Relaxed structures from a DFT study of O2 adsorbed on W(110), with half a layer of O in threefold hollows (2×1)

They can include metastable forms and reference structures, such as a clean host or a free molecule. Learned potentials proposed many of the starting structures, and made any amorphous part.

A slab (O10W64), relaxed in r2SCAN+rVV10 with the first 32 atoms held:
74
Lattice="10.9511 0 0 -3.6504 10.3248 0 0 0 25" pbc="T T F"
W 0.913 1.291 5
W 3.65 1.291 5
W 6.388 1.291 5
W 9.126 1.291 5
W 0 3.872 5
W 2.738 3.872 5
W 5.476 3.872 5
W 8.213 3.872 5
W -0.913 6.453 5
W 1.825 6.453 5
W 4.563 6.453 5
W 7.301 6.453 5
W -1.825 9.034 5
W 0.913 9.034 5
W 3.65 9.034 5
W 6.388 9.034 5
W 0 0 7.235
W 2.738 0 7.235
W 5.476 0 7.235
W 8.213 0 7.235
W -0.913 2.581 7.235
W 1.825 2.581 7.235
W 4.563 2.581 7.235
W 7.301 2.581 7.235
W -1.825 5.162 7.235
W 0.913 5.162 7.235
W 3.65 5.162 7.235
W 6.388 5.162 7.235
W -2.738 7.744 7.235
W 0 7.744 7.235
W 2.738 7.744 7.235
W 5.476 7.744 7.235
W 0.896 1.305 9.496
W 3.635 1.306 9.46
W 6.375 1.305 9.5
W 9.102 1.307 9.461
W -0.02 3.879 9.488
W 2.718 3.881 9.463
W 5.471 3.878 9.495
W 8.197 3.882 9.453
W -0.926 6.457 9.486
W 1.805 6.458 9.489
W 4.554 6.466 9.502
W 7.287 6.465 9.456
W -1.841 9.044 9.493
W 0.898 9.047 9.485
W 3.632 9.055 9.511
W 6.367 9.051 9.46
W 2.679 0.048 11.685
W 5.325 0.051 11.725
W 10.821 0.099 11.672
W 7.311 2.54 11.713
W 1.823 2.595 11.714
W 4.474 2.649 11.668
W 9.934 2.693 11.657
W 6.414 5.133 11.701
W 3.6 5.208 11.679
W 9.056 5.279 11.65
W 5.478 7.711 11.706
W -0.055 7.792 11.718
W 2.641 7.769 11.718
W 8.117 7.85 11.659
W 4.552 10.28 11.71
W 0.916 5.178 11.75
O 6.823 0.912 12.867
O 1.279 0.953 12.853
O 0.427 3.5 12.869
O 5.902 3.471 12.852
O -0.496 6.119 12.877
O 2.344 6.097 12.942
O 5.061 6.054 12.868
O -1.448 8.747 12.86
O 1.364 8.735 12.929
O 4.144 8.652 12.883

A slab (O10W64), relaxed in rev-vdW-DF2 with the first 32 atoms held:
74
Lattice="10.9873 0 0 -3.6624 10.3589 0 0 0 25.0825" pbc="T T F"
W 0.916 1.295 5.017
W 3.662 1.295 5.017
W 6.409 1.295 5.017
W 9.156 1.295 5.017
W 0 3.885 5.017
W 2.747 3.885 5.017
W 5.494 3.885 5.017
W 8.24 3.885 5.017
W -0.916 6.474 5.017
W 1.831 6.474 5.017
W 4.578 6.474 5.017
W 7.325 6.474 5.017
W -1.831 9.064 5.017
W 0.916 9.064 5.017
W 3.662 9.064 5.017
W 6.409 9.064 5.017
W 0 0 7.259
W 2.747 0 7.259
W 5.494 0 7.259
W 8.24 0 7.259
W -0.916 2.59 7.259
W 1.831 2.59 7.259
W 4.578 2.59 7.259
W 7.325 2.59 7.259
W -1.831 5.179 7.259
W 0.916 5.179 7.259
W 3.662 5.179 7.259
W 6.409 5.179 7.259
W -2.747 7.77 7.259
W 0 7.77 7.259
W 2.747 7.77 7.259
W 5.494 7.77 7.259
W 0.896 1.314 9.538
W 3.639 1.312 9.488
W 6.393 1.303 9.524
W 9.142 1.308 9.516
W -0.015 3.898 9.528
W 2.721 3.902 9.489
W 5.475 3.898 9.527
W 8.223 3.9 9.489
W -0.923 6.48 9.524
W 1.813 6.486 9.482
W 4.556 6.481 9.517
W 7.302 6.484 9.492
W -1.843 9.076 9.532
W 0.9 9.077 9.484
W 3.648 9.067 9.515
W 6.388 9.069 9.518
W 5.388 0.112 11.695
W 1.81 2.544 11.739
W 7.256 2.642 11.72
W 4.439 2.695 11.707
W 0.918 5.137 11.742
W 6.399 5.2 11.748
W 9.06 5.249 11.706
W 3.552 5.3 11.692
W 0.022 7.74 11.732
W 8.189 7.813 11.714
W 2.67 7.894 11.687
W -0.919 10.326 11.737
W 10.888 0.026 11.758
W 8.178 0.055 11.755
W 9.911 2.643 11.764
W 5.488 7.795 11.784
O 1.415 0.913 12.928
O 6.782 1.009 12.905
O 0.438 3.506 12.909
O 5.859 3.551 12.896
O -0.485 6.072 12.895
O 5.004 6.106 12.913
O -1.326 8.664 12.911
O 4.074 8.732 12.925
O 9.605 0.995 12.974
O 6.931 8.7 12.987

A slab (O10W64), relaxed in vdW-DF2 with the first 32 atoms held:
74
Lattice="11.2424 0 0 -3.7475 10.5994 0 0 0 25.665" pbc="T T F"
W 0.937 1.325 5.133
W 3.747 1.325 5.133
W 6.558 1.325 5.133
W 9.369 1.325 5.133
W 0 3.975 5.133
W 2.811 3.975 5.133
W 5.622 3.975 5.133
W 8.431 3.975 5.133
W -0.937 6.625 5.133
W 1.873 6.625 5.133
W 4.684 6.625 5.133
W 7.495 6.625 5.133
W -1.874 9.274 5.133
W 0.937 9.274 5.133
W 3.747 9.274 5.133
W 6.558 9.274 5.133
W 0 0 7.428
W 2.811 0 7.428
W 5.622 0 7.428
W 8.431 0 7.428
W -0.937 2.65 7.428
W 1.873 2.65 7.428
W 4.684 2.65 7.428
W 7.495 2.65 7.428
W -1.874 5.299 7.428
W 0.937 5.299 7.428
W 3.747 5.299 7.428
W 6.558 5.299 7.428
W -2.811 7.95 7.428
W 0 7.95 7.428
W 2.811 7.95 7.428
W 5.622 7.95 7.428
W 3.725 1.344 9.71
W 6.544 1.333 9.747
W 9.355 1.339 9.74
W 2.785 3.993 9.71
W 8.415 3.992 9.711
W 1.854 6.637 9.701
W 4.663 6.631 9.741
W 7.473 6.634 9.715
W 0.921 9.288 9.705
W 3.735 9.277 9.739
W 6.537 9.278 9.743
W 0.919 1.346 9.767
W -0.014 3.99 9.755
W 5.604 3.988 9.751
W -0.943 6.632 9.75
W -1.884 9.288 9.758
W 8.378 0.049 12.029
W 11.134 0.02 12.028
W 5.507 0.115 11.968
W 1.871 2.596 12.018
W 7.438 2.701 11.993
W 10.125 2.71 12.04
W 4.53 2.759 11.982
W 0.958 5.25 12.019
W 6.565 5.315 12.026
W 3.624 5.427 11.962
W 9.265 5.371 11.984
W 0.041 7.914 12.006
W 8.376 7.988 11.985
W 2.727 8.078 11.957
W -0.921 10.559 12.012
W 5.628 7.964 12.063
O 1.46 0.927 13.206
O 6.939 1.025 13.184
O 0.457 3.58 13.187
O 5.996 3.623 13.176
O -0.492 6.201 13.175
O 5.124 6.236 13.194
O -1.344 8.856 13.19
O 4.17 8.927 13.205
O 9.84 1.021 13.265
O 7.102 8.894 13.282

A slab (O10W64), relaxed in RPBE with the first 32 atoms held:
74
Lattice="11.0749 0 0 -3.6916 10.4415 0 0 0 25.2825" pbc="T T F"
W 0.923 1.306 5.056
W 3.691 1.306 5.056
W 6.46 1.306 5.056
W 9.229 1.306 5.056
W 0 3.916 5.056
W 2.769 3.916 5.056
W 5.538 3.916 5.056
W 8.306 3.916 5.056
W -0.923 6.526 5.056
W 1.846 6.526 5.056
W 4.615 6.526 5.056
W 7.383 6.526 5.056
W -1.846 9.136 5.056
W 0.923 9.136 5.056
W 3.691 9.136 5.056
W 6.46 9.136 5.056
W 0 0 7.317
W 2.769 0 7.317
W 5.538 0 7.317
W 8.306 0 7.317
W -0.923 2.61 7.317
W 1.846 2.61 7.317
W 4.615 2.61 7.317
W 7.384 2.61 7.317
W -1.846 5.22 7.317
W 0.923 5.22 7.317
W 3.691 5.22 7.317
W 6.46 5.22 7.317
W -2.769 7.831 7.317
W 0 7.831 7.317
W 2.769 7.831 7.317
W 5.538 7.831 7.317
W 0.904 1.325 9.618
W 3.668 1.323 9.565
W 6.444 1.315 9.599
W 9.215 1.318 9.594
W -0.014 3.928 9.606
W 2.743 3.934 9.566
W 5.519 3.93 9.603
W 8.289 3.931 9.567
W -0.93 6.532 9.601
W 1.827 6.538 9.558
W 4.593 6.534 9.593
W 7.361 6.536 9.57
W -1.857 9.149 9.609
W 0.907 9.149 9.561
W 3.678 9.141 9.592
W 6.439 9.142 9.597
W 5.436 0.114 11.782
W 1.828 2.562 11.834
W 4.479 2.717 11.795
W 7.317 2.658 11.814
W 0.926 5.175 11.835
W 6.451 5.235 11.841
W 3.582 5.345 11.779
W 9.136 5.289 11.794
W 0.022 7.799 11.825
W 8.254 7.877 11.808
W 2.695 7.957 11.774
W -0.923 10.407 11.83
W 10.974 0.024 11.852
W 8.245 0.051 11.85
W 9.994 2.66 11.854
W 5.534 7.851 11.88
O 1.44 0.918 13.034
O 6.841 1.007 13.01
O 0.451 3.529 13.015
O 5.913 3.568 13.002
O -0.485 6.112 13
O 5.052 6.143 13.019
O -1.326 8.729 13.017
O 4.111 8.79 13.03
O 9.69 1 13.081
O 6.992 8.76 13.095

A slab (O10W64), relaxed in rev-vdW-DF2 with the first 32 atoms held:
74
Lattice="10.9873 0 0 -3.6624 10.3589 0 0 0 25.0825" pbc="T T F"
W 0.916 1.295 5.017
W 3.662 1.295 5.017
W 6.409 1.295 5.017
W 9.156 1.295 5.017
W 0 3.885 5.017
W 2.747 3.885 5.017
W 5.494 3.885 5.017
W 8.24 3.885 5.017
W -0.916 6.474 5.017
W 1.831 6.474 5.017
W 4.578 6.474 5.017
W 7.325 6.474 5.017
W -1.831 9.064 5.017
W 0.916 9.064 5.017
W 3.662 9.064 5.017
W 6.409 9.064 5.017
W 0 0 7.259
W 2.747 0 7.259
W 5.494 0 7.259
W 8.24 0 7.259
W -0.916 2.59 7.259
W 1.831 2.59 7.259
W 4.578 2.59 7.259
W 7.325 2.59 7.259
W -1.831 5.179 7.259
W 0.916 5.179 7.259
W 3.662 5.179 7.259
W 6.409 5.179 7.259
W -2.747 7.77 7.259
W 0 7.77 7.259
W 2.747 7.77 7.259
W 5.494 7.77 7.259
W 0.901 1.306 9.535
W 3.643 1.314 9.489
W 6.394 1.306 9.535
W 9.137 1.314 9.489
W -0.01 3.891 9.508
W 2.728 3.892 9.488
W 5.484 3.891 9.508
W 8.22 3.892 9.488
W -0.93 6.485 9.533
W 1.816 6.487 9.511
W 4.564 6.485 9.534
W 7.31 6.487 9.511
W -1.856 9.084 9.528
W 0.89 9.085 9.489
W 3.639 9.084 9.528
W 6.384 9.086 9.489
W 5.38 0.069 11.712
W 10.874 0.07 11.712
W 1.845 2.579 11.747
W 7.339 2.579 11.746
W 4.489 2.722 11.693
W 9.983 2.722 11.693
W 3.631 5.226 11.713
W 9.125 5.226 11.713
W -0.078 7.794 11.718
W 5.416 7.793 11.718
W 4.564 10.349 11.748
W -0.929 10.35 11.748
W 0.929 5.19 11.767
W 6.422 5.19 11.767
W 2.543 7.864 11.75
W 8.037 7.864 11.75
O 1.295 0.927 12.89
O 6.788 0.926 12.89
O 0.474 3.496 12.921
O 5.967 3.495 12.922
O -0.45 6.154 12.905
O 2.348 6.161 12.949
O 5.044 6.154 12.905
O 7.841 6.161 12.948
O -1.419 8.726 12.913
O 4.074 8.726 12.913

A slab (O10W64), relaxed in vdW-DF2 with the first 32 atoms held:
74
Lattice="11.2424 0 0 -3.7475 10.5994 0 0 0 25.665" pbc="T T F"
W 0.937 1.325 5.133
W 3.747 1.325 5.133
W 6.558 1.325 5.133
W 9.369 1.325 5.133
W 0 3.975 5.133
W 2.811 3.975 5.133
W 5.622 3.975 5.133
W 8.431 3.975 5.133
W -0.937 6.625 5.133
W 1.873 6.625 5.133
W 4.684 6.625 5.133
W 7.495 6.625 5.133
W -1.874 9.274 5.133
W 0.937 9.274 5.133
W 3.747 9.274 5.133
W 6.558 9.274 5.133
W 0 0 7.428
W 2.811 0 7.428
W 5.622 0 7.428
W 8.431 0 7.428
W -0.937 2.65 7.428
W 1.873 2.65 7.428
W 4.684 2.65 7.428
W 7.495 2.65 7.428
W -1.874 5.299 7.428
W 0.937 5.299 7.428
W 3.747 5.299 7.428
W 6.558 5.299 7.428
W -2.811 7.95 7.428
W 0 7.95 7.428
W 2.811 7.95 7.428
W 5.622 7.95 7.428
W 3.73 1.344 9.713
W 9.352 1.344 9.713
W -0.008 3.981 9.73
W 2.791 3.98 9.707
W 5.613 3.981 9.73
W 8.412 3.98 9.707
W 1.859 6.636 9.736
W 7.48 6.636 9.736
W 0.909 9.296 9.707
W 6.531 9.297 9.707
W 0.925 1.335 9.761
W 6.546 1.335 9.761
W -0.948 6.633 9.759
W 4.673 6.633 9.76
W -1.897 9.296 9.754
W 3.724 9.296 9.754
W 5.503 0.062 11.991
W 11.123 0.064 11.991
W 1.906 2.632 12.024
W 7.527 2.632 12.023
W 4.585 2.797 11.965
W 10.206 2.797 11.965
W 0.965 5.301 12.04
W 3.721 5.332 11.985
W 6.586 5.301 12.04
W 9.343 5.332 11.985
W -0.069 7.973 11.991
W 5.552 7.971 11.991
W 2.574 8.059 12.024
W 8.196 8.059 12.024
W -0.929 10.585 12.027
W 4.691 10.584 12.027
O 1.32 0.937 13.169
O 6.941 0.936 13.169
O 0.497 3.564 13.202
O 6.118 3.563 13.203
O -0.454 6.292 13.18
O 2.419 6.3 13.23
O 5.168 6.292 13.18
O 8.04 6.3 13.229
O -1.443 8.923 13.192
O 4.177 8.923 13.192

A slab (O10W64), relaxed in RPBE with the first 32 atoms held:
74
Lattice="11.0749 0 0 -3.6916 10.4415 0 0 0 25.2825" pbc="T T F"
W 0.923 1.306 5.056
W 3.691 1.306 5.056
W 6.46 1.306 5.056
W 9.229 1.306 5.056
W 0 3.916 5.056
W 2.769 3.916 5.056
W 5.538 3.916 5.056
W 8.306 3.916 5.056
W -0.923 6.526 5.056
W 1.846 6.526 5.056
W 4.615 6.526 5.056
W 7.383 6.526 5.056
W -1.846 9.136 5.056
W 0.923 9.136 5.056
W 3.691 9.136 5.056
W 6.46 9.136 5.056
W 0 0 7.317
W 2.769 0 7.317
W 5.538 0 7.317
W 8.306 0 7.317
W -0.923 2.61 7.317
W 1.846 2.61 7.317
W 4.615 2.61 7.317
W 7.384 2.61 7.317
W -1.846 5.22 7.317
W 0.923 5.22 7.317
W 3.691 5.22 7.317
W 6.46 5.22 7.317
W -2.769 7.831 7.317
W 0 7.831 7.317
W 2.769 7.831 7.317
W 5.538 7.831 7.317
W 0.909 1.316 9.612
W 3.673 1.324 9.567
W 6.446 1.316 9.612
W 9.211 1.324 9.567
W -0.01 3.922 9.584
W 2.75 3.923 9.565
W 5.528 3.922 9.584
W 8.287 3.923 9.565
W -0.937 6.537 9.61
W 1.831 6.537 9.588
W 4.601 6.537 9.611
W 7.368 6.537 9.588
W -1.869 9.156 9.605
W 0.898 9.157 9.565
W 3.669 9.156 9.605
W 6.435 9.158 9.565
W 5.43 0.065 11.801
W 10.967 0.066 11.801
W 1.859 2.593 11.84
W 7.397 2.593 11.839
W 4.526 2.745 11.779
W 10.063 2.745 11.779
W 3.663 5.268 11.807
W 9.201 5.268 11.807
W -0.072 7.853 11.812
W 2.569 7.922 11.837
W 5.465 7.852 11.812
W 8.107 7.922 11.837
W -0.932 10.427 11.841
W 4.605 10.426 11.841
W 0.938 5.226 11.86
W 6.475 5.226 11.86
O 1.312 0.922 12.995
O 6.849 0.921 12.995
O 0.486 3.512 13.025
O 6.023 3.511 13.026
O -0.445 6.197 13.009
O 5.093 6.197 13.009
O -1.415 8.789 13.019
O 4.122 8.789 13.019
O 2.374 6.202 13.054
O 7.911 6.202 13.053
